Relaxed structures: GaN/In0.1875Al0.4375Ga0.375N on GaN(10−10)

Each layer is strained to the substrate's lattice, and an alloy is one quasirandom cell.

A superlattice of the two layers (Al14Ga44In6N64), relaxed in r2SCAN:
128
Lattice="10.362 0 0 0 6.364 0 0 0 22.2073" pbc="T T T"
N 0.667 1.586 0.826
Ga 3.869 1.584 0.887
N 5.831 1.573 0.859
Ga 9.062 1.587 0.869
N 5.887 4.783 0.888
Ga 9.013 4.77 0.913
Ga 3.934 4.774 0.952
N 0.583 4.77 1.054
Ga 1.28 0.017 1.849
N 3.24 0.001 1.831
Ga 6.474 0.011 1.827
N 8.421 0.016 1.826
Ga 1.282 3.157 1.843
N 3.244 3.176 1.822
Ga 6.469 3.164 1.806
N 8.418 3.16 1.822
N 5.833 3.179 3.649
N 0.651 0.013 3.686
Ga 3.878 0.002 3.665
N 5.831 0 3.659
Ga 9.063 0.003 3.667
N 0.651 3.166 3.682
Ga 3.879 3.178 3.661
Ga 9.061 3.176 3.664
Ga 1.29 1.59 4.611
N 3.241 1.591 4.574
Ga 6.473 1.59 4.577
N 8.422 1.59 4.596
Ga 1.286 4.771 4.587
N 3.24 4.771 4.577
Ga 6.472 4.772 4.574
N 8.426 4.771 4.59
N 0.646 1.59 6.44
Ga 3.884 1.591 6.4
N 5.836 1.588 6.413
Ga 9.06 1.589 6.438
N 0.653 4.774 6.435
Ga 3.877 4.774 6.417
N 5.833 4.777 6.414
Ga 9.062 4.774 6.439
N 3.243 0.013 7.319
Ga 6.47 0.002 7.346
N 3.239 3.17 7.313
Ga 6.473 3.181 7.323
Ga 1.289 0.004 7.359
N 8.422 0 7.373
Ga 1.287 3.178 7.354
N 8.424 3.181 7.367
Ga 3.879 3.167 9.142
N 0.64 0.02 9.197
Ga 3.88 0.02 9.153
N 5.844 0.004 9.197
Ga 9.056 0.012 9.221
N 0.64 3.165 9.191
N 5.839 3.184 9.15
Ga 9.058 3.171 9.213
N 3.178 4.774 9.932
Ga 1.282 1.595 10.147
N 3.236 1.596 10.117
Ga 6.467 1.617 10.111
Ga 1.247 4.772 10.088
Ga 6.52 4.754 10.074
N 8.437 1.593 10.2
N 8.477 4.772 10.173
N 5.756 1.706 11.912
N 5.927 4.672 11.89
In 3.826 4.76 11.928
N 0.652 1.604 12.018
Ga 3.812 1.612 11.991
Al 9.123 1.601 11.979
N 0.675 4.766 11.965
Al 9.124 4.759 11.964
In 6.529 0.024 12.902
Al 1.233 3.198 12.9
Ga 6.528 3.176 12.902
N 8.494 3.177 12.857
Al 1.227 6.355 12.891
N 8.648 6.362 12.856
N 3.131 0.087 12.968
N 3.111 3.101 12.989
Ga 3.925 3.202 14.746
N 0.599 3.339 14.667
N 0.642 6.218 14.677
N 5.919 3.193 14.794
Ga 9.027 3.211 14.754
Ga 3.887 6.348 14.764
Ga 9.075 6.33 14.767
N 5.853 6.36 14.898
N 3.356 1.604 15.601
In 1.26 1.606 15.652
Al 6.515 1.583 15.69
N 8.446 1.585 15.717
Al 1.271 4.771 15.674
N 3.181 4.764 15.698
Al 6.464 4.786 15.715
N 8.371 4.775 15.752
N 5.989 1.513 17.469
Al 9.085 1.577 17.543
N 0.664 4.779 17.511
Al 9.12 4.778 17.513
N 5.756 4.868 17.459
In 3.884 1.577 17.61
Ga 3.803 4.784 17.564
N 0.618 1.58 17.67
N 8.641 3.195 18.417
N 8.489 6.339 18.41
Al 1.213 3.188 18.488
In 6.528 3.228 18.525
Ga 6.527 6.343 18.464
Al 1.219 6.353 18.488
N 3.124 3.285 18.59
N 3.103 6.256 18.596
Ga 9.021 0.01 20.302
N 0.597 0.12 20.257
N 0.64 3.064 20.275
Ga 9.071 3.161 20.326
N 5.895 0.001 20.351
Ga 3.873 3.183 20.391
Ga 3.912 6.359 20.357
N 5.829 3.172 20.52
Al 1.269 1.581 21.22
N 8.349 1.589 21.243
N 8.38 4.766 21.243
N 3.179 1.575 21.263
Al 6.458 1.574 21.286
In 1.291 4.787 21.28
N 3.397 4.786 21.328
Al 6.457 4.781 21.295
